Relaxed structures: amorphous SiO2/HfO2 with an oxide layer of 50% B and 50% Sn

Each slab has the added oxide between SiO2 below and HfO2 above. Learned potentials melted, quenched and relaxed it. DFT then relaxed only its middle, for up to 12 steps.

A slab (B4Hf24O110Si24Sn4), relaxed in r2SCAN:
166
Lattice="10.5 0 0 0 10.5 0 0 0 29" pbc="T T F"
O 1.109 0.936 5.234
O 3.78 10.468 5.156
O 9.047 0.356 5.445
O 6.567 9.819 5.415
O 8.426 7.992 5.573
Si 2.573 0.771 5.915
Si 8.095 9.594 5.947
Si 10.237 1.318 6.069
O 10.096 2.97 6.08
O 6.473 6.124 6.071
Si 5.128 10.182 6.08
O 3.135 2.263 6.254
O 8.878 5.301 6.319
Si 7.968 6.648 6.428
O 5.051 3.951 6.599
O 5.435 1.147 6.762
Si 4.541 2.48 7.05
Si 9.962 4.317 7.042
O 4.681 8.892 6.965
Si 5.628 5.337 7.222
O 0.673 5.413 7.321
O 2.347 10.496 7.351
O 10.433 0.871 7.624
O 8.275 9.634 7.559
O 2.32 7.533 7.74
O 4.578 6.407 7.83
O 7.896 7.128 7.998
Si 3.906 7.888 7.979
Si 0.96 6.769 8.215
O 10.276 7.886 8.203
O 6.603 4.826 8.421
Si 1.273 0.52 8.455
O 9.624 3.639 8.489
Si 8.754 8.41 8.511
O 4.354 2.448 8.656
O 2.118 1.603 9.339
O 4.106 8.466 9.449
O 0.497 5.884 9.636
O 0.959 9.949 9.653
Si 9.94 4.591 9.853
Si 3.534 2.126 9.968
Si 6.896 4.708 10.016
O 8.323 8.671 10.063
O 7.136 0.62 10.22
O 6.682 3.136 10.199
O 8.448 5.142 10.284
O 4.717 1.368 10.837
O 3.111 3.33 10.923
O 10.435 3.449 10.873
Si 6.289 1.806 10.958
Si 7.305 9.715 10.961
O 5.921 5.453 11.102
Si 4.262 8.671 11.051
Si 1.441 10.082 11.238
O 5.828 9.134 11.278
O 3.041 9.714 11.403
O 1.009 1.068 11.756
O 4.165 7.242 11.79
Si 0.334 2.513 12.133
O 0.675 8.955 12.084
Sn 9.412 8.185 12.177
O 8.286 9.834 12.22
Si 4.93 5.915 12.349
O 9.987 6.319 12.383
O 6.821 2.014 12.475
Si 3.044 3.467 12.55
O 3.73 4.91 12.775
O 1.465 3.358 12.924
O 9.476 2.267 13
O 3.845 2.343 13.389
O 7.975 7.486 13.37
Si 7.963 2.424 13.567
O 5.753 6.08 13.759
O 7.817 4.059 13.976
Sn 9.038 5.801 14.088
O 4.588 8.68 14.067
Sn 6.451 7.937 14.632
O 7.532 1.515 14.832
O 0.279 5.272 14.831
B 3.936 8.059 15.082
O 0.508 0.47 15.205
O 7.247 9.664 15.189
B 6.774 0.432 15.336
Hf 3.867 1.966 15.33
O 2.545 7.941 15.251
O 2.031 2.697 15.568
O 7.682 6.45 15.61
Hf 6.48 4.777 15.71
O 4.793 3.71 15.819
O 5.595 0.724 15.986
Si 0.685 1.898 15.99
O 9.848 2.83 15.959
O 4.827 7.475 16
O 3.154 0.115 16.053
Sn 1.38 6.308 16.052
O 0.066 7.91 16.07
Hf 1.366 9.559 16.284
O 7.751 3.711 16.673
B 8.735 2.756 16.786
O 2.993 5.689 17.184
O 0.999 1.365 17.49
O 4.053 2.031 17.614
O 5.695 5.446 17.585
O 8.642 1.781 17.714
O 0.295 5.895 17.7
Hf 4.297 0.057 17.75
O 3.132 8.806 17.787
Hf 4.138 3.947 17.96
Hf 4.426 7.193 18.115
Hf 9.522 7.672 18.084
O 5.688 9.013 18.078
O 0.563 9.225 18.118
O 8.113 9.119 18.37
B 6.875 9.617 18.559
O 8.23 6.367 18.69
O 2.421 3.708 18.97
O 6.59 0.377 19.121
O 2.801 0.251 19.372
Hf 1.358 1.884 19.358
Hf 6.817 5.258 19.428
Hf 1.27 5.358 19.353
O 2.736 6.961 19.451
Hf 1.886 8.801 19.495
Hf 8.211 1.668 19.607
O 7.8 3.534 19.655
O 5.097 3.952 19.695
O 5.413 6.92 19.791
O 0.152 7.329 19.827
O 10.215 0.723 19.88
O 0.151 3.675 19.865
O 1.287 1.984 21.477
O 6.54 1.985 21.483
O 1.29 5.481 21.476
O 6.539 5.486 21.484
O 1.289 8.982 21.477
O 6.542 8.982 21.482
O 4.014 1.987 21.68
O 9.26 1.986 21.671
O 4.012 5.488 21.678
O 9.262 5.488 21.671
O 4.012 8.989 21.679
O 9.264 8.986 21.672
Hf 5.128 0.237 21.971
Hf 10.377 0.237 21.959
Hf 5.128 3.739 21.968
Hf 10.376 3.736 21.957
Hf 5.126 7.239 21.97
Hf 10.378 7.237 21.958
Hf 2.541 1.986 23.064
Hf 7.794 1.984 23.065
Hf 2.54 5.484 23.064
Hf 7.795 5.486 23.065
Hf 2.539 8.985 23.065
Hf 7.796 8.983 23.065
O 1.248 0.236 23.433
O 6.502 0.235 23.44
O 1.247 3.737 23.432
O 6.5 3.739 23.44
O 1.246 7.236 23.433
O 6.5 7.241 23.44
O 3.688 0.237 23.494
O 8.943 0.235 23.487
O 3.688 3.737 23.492
O 8.941 3.736 23.484
O 3.686 7.237 23.493
O 8.943 7.235 23.488

A slab (B4Hf24O110Si24Sn4), relaxed in r2SCAN:
166
Lattice="10.5 0 0 0 10.5 0 0 0 29" pbc="T T F"
O 2.121 7.28 5.249
O 0.8 4.905 5.265
O 0.813 2.128 5.61
O 10.127 7.461 5.62
O 3.674 9.359 5.554
O 4.831 1.484 5.658
O 3.021 3.514 5.725
Si 0.868 6.426 5.832
O 6.137 9.443 5.889
Si 1.425 3.586 6.013
O 0.05 10.174 6.023
Si 4.831 10.38 6.132
Si 3.241 7.932 6.22
Si 4.372 2.923 6.414
O 5.405 4.219 6.398
O 4.287 6.705 6.405
O 6.742 6.724 6.641
Si 9.913 8.779 6.573
Si 0.687 0.964 6.76
O 8.355 8.876 6.803
Si 6.857 8.357 6.885
Si 5.452 5.758 7.012
O 2.126 0.716 7.502
O 1.055 6.288 7.451
O 1.073 3.748 7.588
O 2.691 8.242 7.738
O 4.603 10.493 7.725
O 10.264 1.556 7.983
O 4.023 2.496 7.957
O 0.096 8.623 8.035
Si 1.317 7.613 8.341
Si 3.498 0.993 8.355
O 6.269 8.581 8.371
O 5.309 5.519 8.618
Si 0.381 2.865 8.743
O 9.83 3.843 9.418
O 7.69 5.154 9.638
O 1.478 2.47 9.824
O 3.445 0.743 9.932
O 1.297 7.34 9.924
Si 6.156 5.504 9.972
Si 6.24 8.49 10.015
Si 8.64 4.134 10.424
O 4.87 9.17 10.53
O 6.096 6.976 10.591
O 7.579 9.065 10.74
O 7.921 2.741 10.752
O 5.663 4.343 10.98
Si 3.649 10.076 11.025
O 2.236 9.348 11.224
Si 1.839 2.827 11.345
Si 1.097 8.22 11.274
O 3.411 3.164 11.367
O 10.084 8.766 11.481
O 6.395 0.905 11.73
O 8.988 0.601 11.754
O 1.149 4.223 11.837
O 9.111 4.779 11.835
Si 8.679 9.501 11.866
Si 7.815 1.702 11.966
Si 4.635 3.843 12.1
O 1.373 1.591 12.251
O 4.024 0.203 12.492
O 1.372 7.268 12.55
Si 10.382 4.507 12.801
Si 5.333 1.007 12.933
O 4.4 5.107 13.034
O 5.151 2.666 13.162
O 7.752 2.33 13.443
O 8.179 9.322 13.424
B 0.488 7.065 13.562
O 10.274 3.264 13.807
O 10.461 5.816 13.755
Hf 0.863 1.677 14.153
O 4.884 7.262 14.297
O 5.957 0.624 14.387
O 0.073 8.034 14.426
O 2.752 2.094 14.544
Si 4.753 5.681 14.493
O 6.307 5.033 14.931
Hf 6.451 2.635 15.069
O 9.829 0.747 15.175
Hf 7.865 10.155 15.235
O 3.61 5.114 15.468
B 7.551 5.116 15.607
O 2.723 9.035 15.609
O 8.069 3.858 15.781
Sn 4.626 8.504 15.775
Sn 3.009 3.319 16.04
O 6.383 9.164 16.132
O 0.932 2.692 16.15
O 8.177 6.183 16.215
Hf 10.05 7.455 16.209
O 7.636 1.468 16.276
O 4.898 2.739 16.276
O 0.902 6.057 16.434
Sn 9.498 2.342 16.52
O 8.912 9.127 16.855
B 2.203 9.176 16.871
O 4.581 7.037 17.07
O 0.888 8.872 17.191
O 3.066 9.565 17.867
O 2.606 4.045 17.96
O 9.658 3.954 18.079
O 9.814 1.179 18.242
O 6.328 4.621 18.181
Hf 1.1 5.584 18.295
Hf 8.2 5.624 18.381
O 9.855 6.779 18.443
Hf 9.848 9.75 18.607
O 5.919 0.074 18.73
Hf 4.856 6.143 18.699
O 6.862 7.053 18.856
O 2.51 6.783 18.997
B 4.872 0.604 19.388
O 4.603 1.978 19.437
Hf 2.744 8.689 19.638
Sn 6.437 8.839 19.607
Hf 6.357 3.275 19.7
O 7.926 2.165 19.825
Hf 9.856 2.801 19.763
Hf 2.719 3.097 19.761
O 4.699 7.806 19.825
O 1.197 1.939 19.881
O 0.936 9.565 19.943
O 8.248 9.598 19.912
O 1.008 4.488 20.102
O 4.479 4.577 20.127
O 8.014 4.718 20.165
O 4.149 10.257 20.2
O 2.759 3.465 21.784
O 6.256 3.466 21.786
O 9.758 3.461 21.788
O 2.759 8.713 21.8
O 6.257 8.714 21.8
O 9.758 8.71 21.798
O 2.759 0.739 21.987
O 6.261 0.739 21.989
O 9.759 0.734 21.992
O 2.758 5.991 21.985
O 6.264 5.991 21.989
O 9.761 5.989 21.985
Hf 1.009 4.876 22.27
Hf 4.51 4.879 22.27
Hf 8.011 4.877 22.273
Hf 1.01 10.124 22.283
Hf 4.509 10.126 22.283
Hf 8.008 10.124 22.285
Hf 2.76 2.215 23.369
Hf 6.26 2.215 23.37
Hf 9.76 2.21 23.372
Hf 2.76 7.458 23.379
Hf 6.261 7.46 23.381
Hf 9.761 7.457 23.379
O 1.012 3.505 23.74
O 4.506 3.507 23.741
O 8.005 3.503 23.742
O 1.01 1.067 23.802
O 4.51 1.068 23.8
O 8.01 1.065 23.805
O 1.009 6.311 23.8
O 4.509 6.312 23.799
O 8.015 6.31 23.803
O 1.01 8.752 23.755
O 4.508 8.752 23.755
O 8.005 8.751 23.756

A slab (B4Hf24O110Si24Sn4), relaxed in r2SCAN:
166
Lattice="10.5 0 0 0 10.5 0 0 0 29" pbc="T T F"
O 8.537 1.519 5.363
O 7.627 9.33 5.399
O 7.318 6.586 5.465
O 8.149 4.062 5.638
O 9.685 7.836 5.595
O 0.241 3.421 5.706
O 1.026 5.926 5.869
Si 9.214 2.897 6.022
O 5.529 4.662 6.01
Si 8.112 7.9 6.029
Si 7.677 0.293 6.094
Si 7.079 5.138 6.199
O 2.837 4.144 6.257
Si 0.442 7.311 6.448
O 6.146 0.677 6.527
Si 1.261 4.443 6.507
O 1.574 8.473 6.714
Si 4.309 4.074 6.936
O 4.557 2.524 7.248
O 8.451 0.153 7.512
O 9.367 2.627 7.62
O 7.882 7.853 7.65
Si 5.653 1.527 7.847
O 7.405 5.312 7.791
O 10.353 6.924 7.899
O 3.285 7.091 8.011
O 0.984 4.418 8.127
Si 2.449 8.462 8.097
Si 8.473 1.536 8.38
O 7.002 2.208 8.45
O 4.376 4.827 8.37
O 3.362 9.729 8.445
Si 7.291 6.694 8.639
O 5.745 7.101 8.788
Si 4.351 6.326 8.946
O 5.138 0.72 9.152
Si 0.085 7.533 9.428
O 1.466 8.37 9.369
O 2.806 1.785 9.495
Si 3.618 0.359 9.566
Si 0.736 4.594 9.719
O 8.974 0.838 9.798
O 8.12 6.463 9.989
O 9.607 8.67 10.098
O 0.362 6.114 10.201
O 10.098 3.563 10.265
O 2.147 4.192 10.432
O 3.939 6.491 10.473
Si 3.082 2.913 10.657
O 4.679 3.272 10.706
Si 8.88 10.002 10.758
O 7.336 9.532 11.104
O 3.342 10.347 11.089
O 7.723 2.696 11.278
O 6.267 5.537 11.449
Si 7.881 6.054 11.548
Si 9.193 3.339 11.607
Si 4.903 6.481 11.75
O 2.793 2.228 12.09
Sn 6.048 3.295 12.057
O 8.857 4.895 12.061
O 5.442 7.933 12.156
O 9.439 10.4 12.23
Si 2.777 0.639 12.42
Si 6.912 8.643 12.41
O 7.953 7.37 12.451
O 9.992 2.419 12.677
O 4.046 5.62 12.768
O 1.295 0.345 12.912
Si 10.28 0.879 13.244
O 3.805 0.279 13.621
O 6.762 4.197 13.597
B 3.09 5.522 13.741
O 6.864 9.481 13.759
O 5.195 2.183 13.923
O 2.242 6.498 14.097
O 3.067 4.218 14.258
B 4.622 1.003 14.421
O 10.055 0.811 14.842
O 7.135 6.649 15.035
Sn 5.541 3.897 15.072
O 4.875 5.827 15.201
B 5.774 6.815 15.334
B 2.8 4.068 15.599
O 4.89 0.566 15.695
Sn 6.691 9.614 15.732
O 9.366 4.939 15.846
O 10.368 7.763 15.836
O 5.373 8.034 15.845
O 7.551 0.846 15.926
Sn 1.308 6.5 15.854
Si 7.926 5.621 16.039
O 1.705 4.534 16.208
O 3.899 3.526 16.281
O 6.839 4.462 16.441
Hf 9.335 0.774 16.78
O 8.305 9.292 17.094
O 2.69 6.996 17.272
O 8.658 2.6 17.436
O 8.085 6.532 17.396
O 0.639 2.524 17.628
O 5.928 2.553 17.732
Hf 9.938 4.144 17.707
O 5.853 9.577 17.71
Hf 4.776 0.865 17.829
O 0.312 6.107 17.806
Hf 9.734 7.969 17.774
O 0.24 9.783 17.769
O 5.324 6.099 18.038
Hf 4.396 7.983 18.059
O 3.319 9.912 18.059
Hf 4.666 4.162 18.209
O 3.553 2.209 18.612
O 8.406 0.733 19.03
Hf 7.423 2.559 19.091
O 8.383 4.456 19.09
O 3.007 4.6 19.142
Hf 1.756 2.704 19.244
Hf 7.113 6.171 19.193
Hf 1.835 6.25 19.197
Hf 1.686 9.599 19.188
Hf 7.275 9.598 19.229
O 8.36 7.883 19.42
O 5.85 0.793 19.637
O 3.088 7.835 19.575
O 0.526 7.914 19.612
O 5.954 4.281 19.723
O 0.553 4.356 19.651
O 5.819 7.936 19.665
O 1.009 0.889 19.779
O 7.05 2.625 21.33
O 7.048 6.129 21.333
O 7.048 9.636 21.329
O 1.803 2.62 21.351
O 1.801 6.125 21.354
O 1.802 9.627 21.352
O 4.521 2.627 21.534
O 9.775 2.622 21.538
O 4.519 6.129 21.53
O 9.776 6.125 21.541
O 4.519 9.628 21.532
O 9.775 9.624 21.536
Hf 0.393 0.873 21.833
Hf 5.638 0.878 21.813
Hf 0.39 4.373 21.835
Hf 5.637 4.378 21.814
Hf 0.391 7.876 21.835
Hf 5.636 7.88 21.811
Hf 3.057 2.624 22.933
Hf 8.298 2.623 22.919
Hf 3.058 6.126 22.933
Hf 8.299 6.126 22.92
Hf 3.057 9.626 22.934
Hf 8.299 9.627 22.917
O 1.762 0.877 23.31
O 7.006 0.882 23.289
O 1.76 4.375 23.31
O 4.205 4.377 23.348
O 7.005 4.38 23.287
O 1.762 7.877 23.31
O 4.206 7.876 23.349
O 7.006 7.885 23.283
O 4.207 0.875 23.35
O 9.448 0.872 23.352
O 9.444 4.373 23.351
O 9.446 7.876 23.353

A slab (B4Hf24O110Si24Sn4), relaxed in r2SCAN:
166
Lattice="10.5 0 0 0 10.5 0 0 0 29" pbc="T T F"
O 0.289 7.352 5.264
O 8.168 8.371 5.263
O 7.539 0.433 5.422
O 5.524 9.154 5.394
O 8.546 5.795 5.472
O 2.95 8.216 5.469
O 7.878 3.098 5.798
Si 9.219 7.242 5.797
Si 7.068 9.426 5.864
O 3.415 0.221 6.124
Si 4.06 9.236 6.123
O 9.895 1.526 6.191
O 10.325 4.081 6.169
Si 1.636 7.568 6.19
Si 8.265 1.59 6.299
O 1.94 2.366 6.317
Si 8.732 4.411 6.29
Si 0.412 2.685 6.734
O 2.099 6.208 6.963
Si 2.875 1.327 7.168
O 9.375 7.399 7.414
O 1.203 8.597 7.38
O 7.112 9.356 7.496
O 4.313 8.902 7.674
O 4.19 2.051 7.814
O 8.316 4.594 7.834
O 7.849 1.303 7.878
O 9.588 9.929 8.128
Si 10.303 8.498 8.178
O 1.874 0.763 8.358
O 0.317 2.795 8.363
O 5.764 4.244 8.363
O 3.12 4.274 8.388
Si 2.657 5.803 8.438
Si 8.041 10.284 8.463
Si 4.426 3.384 8.717
O 3.954 6.67 8.893
Si 7.242 4.407 9.047
Si 4.427 8.165 9.078
Si 1.023 1.736 9.37
O 1.497 5.927 9.576
O 5.94 8.101 9.588
O 0.126 8.113 9.725
O 7.562 3.15 10.048
O 7.306 5.709 10.008
O 7.575 10.058 9.97
O 3.542 8.867 10.242
O 10.432 0.962 10.277
O 4.521 3.236 10.308
O 2.022 2.413 10.452
Si 0.562 6.789 10.576
Si 6.74 8.889 10.73
O 4.113 0.826 10.798
O 9.689 6.079 11.007
Si 3.508 2.279 11.096
Si 8.112 6.314 11.278
O 7.801 7.907 11.409
Si 4.079 9.85 11.413
Si 7.919 2.774 11.58
Si 9.792 0.704 11.736
O 8.253 1.169 11.765
O 5.63 9.454 11.789
O 9.379 3.483 11.933
O 1.383 7.004 11.99
O 10.195 9.695 12.223
O 3.493 2.704 12.626
O 6.811 3.099 12.701
O 7.629 5.693 12.675
O 3.089 9.856 12.664
O 0.013 1.522 12.983
Si 10.128 3.126 13.362
Sn 1.266 9.917 13.372
Si 1.424 6.805 13.616
O 1.09 3.697 13.736
Hf 7.167 4.49 14.118
O 2.753 5.92 14.113
Hf 3.006 3.713 14.182
O 0.076 6.209 14.259
O 1.581 8.249 14.323
O 8.995 3.464 14.473
O 5.035 4.745 14.466
O 1.639 0.574 14.865
O 5.014 10.128 15.001
O 3.945 2.218 15.354
B 5.641 8.953 15.437
O 7.835 5.962 15.479
O 5.193 7.713 15.538
Sn 4.146 6.024 15.721
Sn 6.45 0.858 15.901
O 6.709 2.869 15.871
Hf 3.132 0.378 16.006
Hf 9.619 6.421 15.966
O 6.917 9.314 15.981
O 2.802 4.36 16.317
O 9.557 8.502 16.342
O 2.968 9.127 16.853
B 7.545 2.891 17.038
O 10.389 0.216 17.209
Hf 4.146 3.03 17.231
O 5.044 4.917 17.235
O 0.225 5.148 17.202
B 9.767 9.538 17.249
O 5.122 0.955 17.344
O 2.89 6.813 17.255
O 7.827 1.553 17.388
O 2.627 1.516 17.561
O 7.768 4.001 17.733
B 3.081 8.14 17.728
Hf 7.612 8.178 17.7
O 8.819 6.629 17.982
Hf 1.931 5.202 18.192
O 6.202 6.92 18.447
O 8.968 9.424 18.435
O 5.499 2.925 18.877
O 9.96 2.945 18.863
O 2.827 3.553 18.924
O 6.238 9.353 18.879
Hf 9.557 1.053 18.972
Hf 6.023 4.89 19.041
Hf 9.423 4.877 18.975
O 3.41 8.301 19.026
Hf 5.957 0.963 19.297
Sn 2.421 1.654 19.542
O 0.726 5.472 19.759
Hf 5.141 7.871 19.804
O 0.811 0.594 19.903
O 4.474 5.83 19.938
O 4.103 0.591 19.967
O 7.793 0.779 19.979
O 7.727 5.266 20.011
O 2.476 1.801 21.609
O 5.972 1.798 21.608
O 9.475 1.796 21.608
O 2.468 7.049 21.604
O 5.975 7.046 21.606
O 9.477 7.046 21.606
O 2.474 4.523 21.799
O 5.975 4.521 21.799
O 9.475 4.518 21.795
O 2.475 9.775 21.8
O 5.974 9.771 21.798
O 9.475 9.77 21.797
Hf 0.726 0.391 22.091
Hf 4.225 0.391 22.092
Hf 7.725 0.388 22.09
Hf 0.723 5.64 22.088
Hf 4.224 5.638 22.087
Hf 7.726 5.638 22.088
Hf 2.474 3.055 23.192
Hf 5.974 3.053 23.191
Hf 9.475 3.054 23.19
Hf 2.473 8.303 23.188
Hf 5.974 8.303 23.187
Hf 9.475 8.303 23.189
O 0.725 1.763 23.563
O 4.225 1.764 23.564
O 7.724 1.762 23.56
O 0.722 4.205 23.617
O 4.224 4.205 23.617
O 7.726 4.204 23.618
O 0.724 7.012 23.561
O 4.22 7.013 23.555
O 7.726 7.012 23.558
O 0.723 9.454 23.618
O 4.225 9.453 23.617
O 7.724 9.453 23.617

A slab (B4Hf24O110Si24Sn4), relaxed in r2SCAN:
166
Lattice="10.5 0 0 0 10.5 0 0 0 29" pbc="T T F"
O 8.62 4.161 5.182
O 0.747 5.16 5.34
O 5.714 4.137 5.374
O 2.702 7.331 5.467
O 5.277 7.773 5.654
O 3.892 2.138 5.802
O 7.341 6.293 5.791
Si 7.195 4.681 5.852
Si 10.064 4.243 6.002
O 3.81 9.864 5.979
O 3.202 4.806 6.09
Si 2.022 5.938 6.057
Si 4.367 3.67 6.225
Si 3.845 8.242 6.222
O 0.061 2.708 6.351
O 7.486 8.92 6.44
Si 6.628 7.547 6.508
O 9.301 0.423 6.62
Si 3.911 0.792 6.76
Si 8.727 9.537 7.271
O 7.202 4.192 7.39
O 1.394 6.51 7.439
O 9.757 8.275 7.353
Si 9.943 1.676 7.475
O 9.688 4.899 7.453
O 2.667 0.768 7.771
O 5.21 1.019 7.756
O 4.679 3.568 7.814
O 3.847 7.892 7.826
O 6.277 7.185 8.075
Si 0.535 7.675 8.16
Si 8.517 4.153 8.31
O 8.979 2.593 8.427
O 1.433 8.998 8.404
O 0.371 0.977 8.606
Si 5.148 2.332 8.742
O 8.257 10.079 8.722
Si 1.675 0.043 8.807
Si 4.896 7.31 8.932
O 4.372 5.895 9.496
O 0.026 6.996 9.538
O 6.462 2.537 9.582
O 3.945 2.213 9.856
O 8.305 4.309 9.915
O 5 8.334 10.138
O 1.867 4.938 10.201
O 2.208 0.23 10.31
Si 8.33 10.368 10.374
Si 7.691 2.879 10.559
Si 3.234 5.746 10.635
Si 0.979 6.293 10.621
O 8.471 1.463 10.703
Si 3.4 1.14 10.919
O 2.365 7.159 10.855
O 6.944 9.818 10.962
O 4.592 0.177 11.346
Si 5.468 9.347 11.302
O 9.428 9.622 11.36
O 0.137 5.997 11.93
O 7.234 3.355 12.032
O 3.902 5.368 12.044
O 6.792 6.047 12.045
O 2.849 1.84 12.289
O 5.219 8.583 12.699
Si 7.363 4.754 12.846
Sn 5.114 6.656 12.892
O 0.596 3.56 13.008
Si 9.562 9.762 13.015
O 9.931 0.823 13.226
Si 10.445 5.019 13.187
O 8.863 4.902 13.385
B 3.203 1.655 13.581
O 0.354 8.918 13.635
O 8.243 9.314 13.836
O 4.562 1.444 13.874
O 6.457 4.684 14.181
Sn 0.406 2.091 14.261
O 0.566 5.699 14.514
O 2.323 1.626 14.616
O 4.761 6.481 14.796
B 0.511 8.334 14.848
Si 6.161 5.822 15.359
O 7.233 7.037 15.375
O 9.965 7.544 15.427
B 10.234 6.154 15.513
O 1.652 8.404 15.592
Sn 4.988 0.938 15.678
Sn 8.05 8.765 15.771
O 10.002 2.326 15.946
O 6.324 10.134 16.109
O 9.561 9.925 16.316
O 9.706 5.4 16.446
O 6.082 4.953 16.654
B 1.697 7.872 16.887
O 1.833 6.578 17.188
Hf 9.756 1.003 17.378
O 4.43 1.155 17.515
O 1.541 8.809 17.931
O 7.609 8.805 17.901
O 1.218 1.128 17.991
O 7.812 1.113 18.013
O 7.934 3.76 18.303
O 4.318 3.909 18.291
O 1.008 4.087 18.307
O 4.485 6.423 18.294
O 4.456 9.249 18.323
Hf 9.541 5.007 18.378
O 7.918 6.265 18.404
Hf 6.281 10.306 18.401
Hf 2.768 5.269 18.529
Hf 2.773 10.463 18.533
Hf 6.181 5.224 18.6
O 9.767 1.55 19.489
O 10.062 6.64 19.482
Hf 7.928 2.429 19.731
Hf 0.999 2.63 19.709
Hf 8.01 7.817 19.687
O 6.046 1.378 19.754
Hf 4.473 2.665 19.804
Hf 4.473 7.789 19.761
Hf 0.912 8.006 19.82
O 2.846 1.454 19.867
O 2.59 6.743 19.915
O 6.201 6.745 20.083
O 6.188 3.913 20.236
O 9.726 3.923 20.235
O 9.708 9.097 20.207
O 6.368 9.239 20.155
O 2.643 9.323 20.223
O 2.709 4 20.256
O 0.967 2.798 21.873
O 4.466 2.803 21.871
O 7.974 2.798 21.873
O 0.971 8.047 21.881
O 7.979 8.047 21.882
O 4.47 8.052 21.879
O 0.966 0.075 22.076
O 4.468 0.077 22.07
O 7.971 0.074 22.075
O 0.969 5.326 22.074
O 4.47 5.33 22.066
O 7.971 5.326 22.071
Hf 2.72 4.215 22.355
Hf 6.219 4.216 22.354
Hf 9.72 4.213 22.359
Hf 2.717 9.464 22.363
Hf 6.218 9.464 22.363
Hf 9.72 9.461 22.367
Hf 0.967 1.553 23.461
Hf 4.467 1.553 23.455
Hf 7.968 1.55 23.459
Hf 0.97 6.798 23.465
Hf 4.471 6.8 23.461
Hf 7.973 6.797 23.464
O 2.717 2.848 23.829
O 6.216 2.847 23.825
O 9.718 2.846 23.835
O 2.719 8.096 23.837
O 6.221 8.095 23.835
O 9.723 8.094 23.844
O 2.718 0.407 23.886
O 6.216 0.407 23.883
O 9.716 0.405 23.889
O 2.723 5.653 23.883
O 6.22 5.653 23.882
O 9.719 5.652 23.887
